Relaxed surfaces of TaWB2 (Amm2)

Miller indices refer to the conventional cell with roughly a = 3.1 Å, b = 3.2 Å, c = 8.5 Å. A slab's termination, or an adsorbate's site, needn't be the most stable one. Unless it was free, the lattice is the bulk crystal's, which may come from another functional.

A (111) slab with N added as an adsorbate (16 B, 1 N, 8 Ta and 8 W atoms), relaxed in RPBE with the first 16 atoms held:
33
Lattice="3.3567 4.4545 0 -5.7003 4.4545 0 0 0 22.2958" pbc="T T F"
B -4.491 5.952 6.244
B 0.038 5.952 6.244
B -5.557 4.523 6.492
B -1.028 4.523 6.492
W -1.035 2.084 6.552
W -2.206 6.539 6.552
Ta -3.307 3.871 6.822
Ta 1.222 3.871 6.822
B -1.013 0.862 8.389
B -2.185 5.317 8.389
W -4.449 6.009 8.57
W 0.079 6.009 8.57
Ta -1.013 3.303 9.03
Ta -2.185 7.757 9.03
B -3.277 4.022 9.219
B 1.251 4.022 9.219
B -4.383 4.744 10.59
B 0.143 4.762 10.593
W -0.935 1.001 10.79
W -2.129 5.444 10.776
Ta -3.204 2.715 11.178
Ta 1.324 2.737 11.174
B -0.958 3.451 11.429
B -2.135 7.872 11.39
B 2.49 4.247 12.901
W -4.309 4.789 12.866
W 0.184 4.897 12.864
B -2.047 4.129 13
Ta -0.765 2.195 13.415
Ta -2.142 6.631 13.374
B -3.136 2.745 13.531
B 1.372 3.191 13.723
N -4.187 6.321 14.307

A (111) slab with N added as an adsorbate (16 B, 1 N, 8 Ta and 8 W atoms), relaxed in RPBE with the first 16 atoms held:
33
Lattice="3.3567 4.4545 0 -5.7003 4.4545 0 0 0 22.2958" pbc="T T F"
B -4.491 5.952 6.244
B 0.038 5.952 6.244
B -5.557 4.523 6.492
B -1.028 4.523 6.492
W -1.035 2.084 6.552
W -2.206 6.539 6.552
Ta -3.307 3.871 6.822
Ta 1.222 3.871 6.822
B -1.013 0.862 8.389
B -2.185 5.317 8.389
W -4.449 6.009 8.57
W 0.079 6.009 8.57
Ta -1.013 3.303 9.03
Ta -2.185 7.757 9.03
B -3.277 4.022 9.219
B 1.251 4.022 9.219
B -4.38 4.751 10.604
B 0.145 4.759 10.58
W -0.926 0.99 10.771
W -2.136 5.447 10.755
Ta -3.214 2.725 11.215
Ta 1.32 2.727 11.167
B -0.979 3.447 11.397
B -2.115 7.899 11.443
W 0.206 4.83 12.829
B 2.413 4.171 12.923
B -2.016 4.199 12.987
W -4.333 4.848 12.956
Ta -0.866 2.164 13.32
Ta -2.051 6.626 13.401
B 1.363 2.779 13.526
B -3.056 2.826 13.756
N -4.197 3.387 14.477

A (111) slab (16 B, 8 Ta and 8 W atoms), relaxed in RPBE with the first 16 atoms held:
32
Lattice="3.3567 4.4545 0 -5.7003 4.4545 0 0 0 22.2958" pbc="T T F"
B -4.491 5.952 6.244
B 0.038 5.952 6.244
B -5.557 4.523 6.492
B -1.028 4.523 6.492
W -1.035 2.084 6.552
W -2.206 6.539 6.552
Ta -3.307 3.871 6.822
Ta 1.222 3.871 6.822
B -1.013 0.862 8.389
B -2.185 5.317 8.389
W -4.449 6.009 8.57
W 0.079 6.009 8.57
Ta -1.013 3.303 9.03
Ta -2.185 7.757 9.03
B -3.277 4.022 9.219
B 1.251 4.022 9.219
B -4.383 4.753 10.6
B 0.146 4.754 10.6
W -0.948 0.989 10.773
W -2.12 5.443 10.773
Ta -3.201 2.717 11.185
Ta 1.328 2.719 11.187
B -0.947 3.431 11.398
B -2.118 7.883 11.395
W -4.361 4.837 12.875
W 0.175 4.84 12.877
B -2.11 4.177 13.087
B 2.417 4.179 13.11
Ta -0.893 2.164 13.346
Ta -2.066 6.619 13.344
B -3.18 2.795 13.555
B 1.349 2.798 13.56
